Relaxed surfaces of RuAs (Pnma)

Miller indices refer to the conventional cell with roughly a = 5.7 Å, b = 3.3 Å, c = 6.3 Å. A slab's termination, or an adsorbate's site, needn't be the most stable one. Unless it was free, the lattice is the bulk crystal's, which may come from another functional.

A (101) slab (8 As and 8 Ru atoms), relaxed in RPBE:
16
Lattice="3.3698 0 0 0 8.6649 0 0 0 21.9378" pbc="T T F"
As 0.842 7.674 7.292
As 0.842 2.818 7.76
Ru 2.527 0.821 7.925
Ru 0.842 5.293 8.133
Ru 2.527 3.264 9.618
As 2.527 5.788 9.797
Ru 0.842 7.766 9.758
As 2.527 0.863 10.375
As 0.842 3.009 11.564
As 0.842 6.749 12.142
Ru 2.527 4.772 12.181
Ru 0.842 0.608 12.321
Ru 2.527 7.244 13.806
Ru 0.842 3.051 14.014
As 2.527 1.054 14.179
As 2.527 4.863 14.647

A (101) slab with H added as an adsorbate (16 As, 1 H and 16 Ru atoms), relaxed in RPBE with the first 16 atoms held:
33
Lattice="6.7396 0 0 0 8.6649 0 0 0 21.9378" pbc="T T F"
As 0.842 7.674 6.042
As 4.212 7.674 6.042
As 0.842 2.818 6.51
As 4.212 2.818 6.51
Ru 2.527 0.821 6.675
Ru 5.897 0.821 6.675
Ru 0.842 5.293 6.882
Ru 4.212 5.293 6.882
Ru 2.527 3.264 8.368
Ru 5.897 3.264 8.368
As 2.527 5.788 8.547
As 5.897 5.788 8.547
Ru 0.842 7.766 8.508
Ru 4.212 7.766 8.508
As 2.527 0.863 9.125
As 5.897 0.863 9.125
As 0.842 2.994 10.286
As 4.212 3.019 10.303
As 0.842 6.766 10.808
Ru 2.437 4.796 10.932
Ru 5.988 4.796 10.932
As 4.212 6.694 10.947
Ru 0.842 0.635 11.017
Ru 4.212 0.538 11.143
Ru 2.35 7.258 12.614
Ru 6.074 7.258 12.614
Ru 4.212 3.079 12.709
Ru 0.842 3.053 12.77
As 2.495 1.056 12.924
As 5.93 1.056 12.924
As 2.53 4.85 13.391
As 5.895 4.85 13.391
H 0.842 7.191 13.619

A (101) slab with H added as an adsorbate (16 As, 1 H and 16 Ru atoms), relaxed in RPBE with the first 16 atoms held:
33
Lattice="6.7396 0 0 0 8.6649 0 0 0 21.9378" pbc="T T F"
As 0.842 7.674 6.042
As 4.212 7.674 6.042
As 0.842 2.818 6.51
As 4.212 2.818 6.51
Ru 2.527 0.821 6.675
Ru 5.897 0.821 6.675
Ru 0.842 5.293 6.882
Ru 4.212 5.293 6.882
Ru 2.527 3.264 8.368
Ru 5.897 3.264 8.368
As 2.527 5.788 8.547
As 5.897 5.788 8.547
Ru 0.842 7.766 8.508
Ru 4.212 7.766 8.508
As 2.527 0.863 9.125
As 5.897 0.863 9.125
As 0.842 2.973 10.238
As 4.212 3.039 10.306
Ru 2.41 4.768 10.937
Ru 6.014 4.768 10.937
As 4.212 6.71 10.903
As 0.842 6.781 10.883
Ru 4.212 0.603 11.043
Ru 0.842 0.629 11.083
Ru 2.515 7.241 12.565
Ru 5.91 7.241 12.565
Ru 4.212 3.047 12.724
As 2.541 1.043 12.937
As 5.883 1.043 12.937
Ru 0.842 3.009 12.886
As 2.534 4.854 13.403
As 5.891 4.854 13.403
H 0.842 2.834 14.488

A (101) slab (16 As and 16 Ru atoms), relaxed in RPBE with the first 16 atoms held:
32
Lattice="6.7396 0 0 0 8.6649 0 0 0 21.9378" pbc="T T F"
As 0.842 7.674 6.042
As 4.212 7.674 6.042
As 0.842 2.818 6.51
As 4.212 2.818 6.51
Ru 2.527 0.821 6.675
Ru 5.897 0.821 6.675
Ru 0.842 5.293 6.882
Ru 4.212 5.293 6.882
Ru 2.527 3.264 8.368
Ru 5.897 3.264 8.368
As 2.527 5.788 8.547
As 5.897 5.788 8.547
Ru 0.842 7.766 8.508
Ru 4.212 7.766 8.508
As 2.527 0.863 9.125
As 5.897 0.863 9.125
As 0.842 2.992 10.307
As 4.212 3.027 10.305
Ru 2.472 4.777 10.929
Ru 5.953 4.777 10.929
As 4.212 6.735 10.885
As 0.842 6.769 10.891
Ru 0.842 0.609 11.074
Ru 4.212 0.609 11.062
Ru 2.536 7.247 12.558
Ru 5.889 7.247 12.558
Ru 4.212 3.066 12.741
Ru 0.842 3.041 12.774
As 2.534 1.056 12.926
As 5.891 1.056 12.926
As 2.524 4.863 13.396
As 5.901 4.863 13.396
